Relaxed structures: Ru(0001) on Ga2O3(11−20) (corundum structure)

The metal film is strained to fit the substrate, and the learned potential PET-MAD placed it. DFT then relaxed the substrate's upper half and the film's two nearest planes, with the rest of the film rigid.

The interface (16 Ga, 24 O and 24 Ru atoms), relaxed in r2SCAN+rVV10:
64
Lattice="0.4756 5.2896 0 -7.2768 0 0 0 0 28.6621" pbc="T T F"
O -2.686 0.122 5.503
O -6.798 3.567 5.5
O -4.162 2.652 5.604
Ga -3.717 4.395 6.149
Ga -0.636 4.671 6.34
Ga -6.005 2.159 6.355
Ga -2.669 1.766 6.456
O -0.661 1.364 6.819
O -5.316 0.319 6.999
O -2.397 3.519 7.215
O -5.347 2.706 8.026
O -2.886 0.899 8.183
O -0.277 4.521 8.223
Ga -0.938 1.153 8.789
Ga -4.634 1.17 8.854
Ga -5.84 4.209 8.942
Ga -2.177 4.195 8.963
O -6.49 0.803 9.644
O -3.949 4.487 9.644
O -1.581 2.645 9.865
O -1.357 5.281 10.448
O -4.199 1.839 10.655
O -6.242 3.428 10.667
Ga -6.037 1.51 11.443
Ga -2.458 1.516 11.389
Ga -4.368 3.745 11.37
Ga -0.682 3.763 11.411
O -0.536 1.863 12.108
O -2.629 3.431 12.105
O -4.998 5.243 12.305
O -5.221 2.634 13.034
O -2.818 0.833 13.238
O -0.331 4.523 13.163
Ga -0.959 1.234 13.831
Ga -2.272 4.195 13.79
Ga -5.759 4.327 13.817
Ga -4.455 1.4 14.354
O -3.945 4.585 14.623
O -6.622 0.758 14.667
O -1.56 2.752 14.739
Ru -3.883 4.502 16.742
Ru -1.861 0.094 16.796
Ru -6.624 0.953 16.761
Ru -4.152 1.865 16.792
Ru -1.638 2.751 16.765
Ru -6.394 3.607 16.796
Ru -3.414 0.43 18.816
Ru -0.923 1.319 18.807
Ru -5.691 2.195 18.828
Ru -3.182 3.076 18.82
Ru -0.682 3.971 18.813
Ru -5.447 4.833 18.803
Ru -1.854 0.109 20.925
Ru -6.626 0.99 20.925
Ru -4.121 1.872 20.925
Ru -1.616 2.754 20.925
Ru -6.388 3.635 20.925
Ru -3.883 4.517 20.925
Ru -3.445 0.403 23.053
Ru -0.94 1.284 23.053
Ru -5.712 2.166 23.053
Ru -3.207 3.047 23.053
Ru -0.702 3.929 23.053
Ru -5.474 4.811 23.053

The substrate's slab alone (16 Ga and 24 O atoms), relaxed in r2SCAN+rVV10:
40
Lattice="0.4756 5.2896 0 -7.2768 0 0 0 0 28.6621" pbc="T T F"
O -2.686 0.122 5.504
O -6.798 3.567 5.5
O -4.162 2.652 5.604
Ga -3.717 4.395 6.149
Ga -0.636 4.671 6.34
Ga -6.005 2.159 6.355
Ga -2.669 1.766 6.456
O -0.661 1.364 6.819
O -5.316 0.319 6.999
O -2.397 3.519 7.215
O -5.347 2.706 8.026
O -2.886 0.899 8.183
O -0.277 4.521 8.223
Ga -0.938 1.153 8.789
Ga -4.634 1.17 8.854
Ga -5.84 4.209 8.942
Ga -2.177 4.195 8.963
O -6.49 0.803 9.644
O -3.949 4.487 9.644
O -1.581 2.645 9.865
O -1.354 5.281 10.451
O -4.206 1.851 10.654
O -6.247 3.466 10.693
Ga -2.444 1.506 11.423
Ga -6.093 1.558 11.365
Ga -4.338 3.745 11.373
Ga -0.715 3.789 11.47
O -0.535 1.861 12.118
O -2.621 3.425 12.12
O -5.453 0.01 12.277
O -5.212 2.657 13.036
O -2.819 0.802 13.205
O -0.34 4.488 13.236
Ga -4.634 1.012 13.832
Ga -5.792 4.3 13.842
Ga -0.873 1.304 13.921
Ga -2.294 3.997 13.928
O -6.499 0.739 14.605
O -3.937 4.577 14.612
O -1.594 2.643 14.891

The substrate's slab alone (16 Ga and 24 O atoms), relaxed in r2SCAN+rVV10:
40
Lattice="0.4756 5.2896 0 -7.2768 0 0 0 0 28.6621" pbc="T T F"
O -2.686 0.122 5.504
O -6.798 3.567 5.5
O -4.162 2.652 5.604
Ga -3.717 4.395 6.149
Ga -0.636 4.671 6.34
Ga -6.005 2.159 6.355
Ga -2.669 1.766 6.456
O -0.661 1.364 6.819
O -5.316 0.319 6.999
O -2.397 3.519 7.215
O -5.347 2.706 8.026
O -2.886 0.899 8.183
O -0.277 4.521 8.223
Ga -0.938 1.153 8.789
Ga -4.634 1.17 8.854
Ga -5.84 4.209 8.942
Ga -2.177 4.195 8.963
O -6.49 0.803 9.644
O -3.949 4.487 9.644
O -1.581 2.645 9.865
O -1.315 5.273 10.443
O -4.215 1.889 10.677
O -6.243 3.476 10.724
Ga -6.092 1.569 11.337
Ga -2.417 1.553 11.321
Ga -4.395 3.833 11.448
Ga -0.701 3.81 11.536
O -0.525 1.882 12.066
O -2.647 3.556 12.11
O -5.568 0.091 12.275
O -2.644 0.888 13.072
O -5.066 3.005 13.341
O -0.431 4.016 13.488
Ga -2.427 4.425 13.845
Ga -0.866 2.042 13.957
Ga -5.736 4.823 13.955
Ga -3.946 1.772 14.155
O -4.384 0.03 14.709
O -7.032 0.933 14.794
O -2.438 2.778 14.797

The strained film alone (24 Ru atoms), relaxed in r2SCAN+rVV10:
24
Lattice="0.4756 5.2896 0 -7.2768 0 0 0 0 28.6621" pbc="T T F"
Ru -6.831 0.035 16.98
Ru -4.326 0.916 16.98
Ru -1.821 1.798 16.98
Ru -6.593 2.68 16.98
Ru -4.088 3.561 16.98
Ru -1.583 4.443 16.98
Ru -1.115 0.362 19.015
Ru -5.887 1.243 19.015
Ru -3.382 2.125 19.015
Ru -0.877 3.007 19.015
Ru -5.649 3.888 19.015
Ru -3.144 4.77 19.015
Ru -6.833 0.023 21.127
Ru -4.328 0.904 21.127
Ru -1.823 1.786 21.127
Ru -6.595 2.667 21.127
Ru -4.09 3.549 21.127
Ru -1.585 4.431 21.127
Ru -1.147 0.316 23.255
Ru -5.918 1.198 23.255
Ru -3.413 2.08 23.255
Ru -0.909 2.961 23.255
Ru -5.681 3.843 23.255
Ru -3.176 4.724 23.255
